Relaxed surfaces of TiO2 (I4/mmm)

Miller indices refer to the conventional cell with roughly a = 8.8 Å, c = 3.7 Å. A slab's termination, or an adsorbate's site, needn't be the most stable one. Unless it was free, the lattice is the bulk crystal's, which may come from another functional.

A (101) slab (24 O and 12 Ti atoms), relaxed in r2SCAN:
36
Lattice="6.4316 0 0 0.5501 6.4081 0 0 0 25.0586" pbc="T T F"
O 1.896 2.805 7.018
Ti 2.546 4.453 7.613
O 2.248 6.315 7.559
O 4.255 4.233 7.933
Ti 2.036 1.512 8.32
O 3.731 1.632 9.01
O 2.158 3.939 9.295
Ti 4.225 3.868 9.806
O 5.964 3.462 10.134
O 1.426 1.393 10.173
O 4.081 5.548 10.385
Ti 3.648 0.907 10.784
Ti 1.159 3.544 10.875
O 5.345 0.964 11.337
O 3.317 2.947 11.323
O 1.242 5.25 11.459
Ti 0.612 0.595 11.788
O 2.697 0.728 12.506
O 0.984 2.65 12.553
Ti 3.069 2.784 13.27
O 2.989 4.537 13.599
O 0.364 0.432 13.735
O 4.768 2.414 13.722
Ti 3.072 6.242 14.184
Ti 6.465 2.471 14.275
O 6.581 4.238 14.673
O 2.255 1.986 14.886
O 4.699 6.325 14.925
Ti 6.438 5.918 15.253
O 2.073 5.848 15.764
O 6.382 1.747 16.048
Ti 1.645 1.866 16.738
O 6.408 5.554 17.125
Ti 1.686 5.334 17.445
O 1.984 3.471 17.5
O 1.785 0.574 18.041
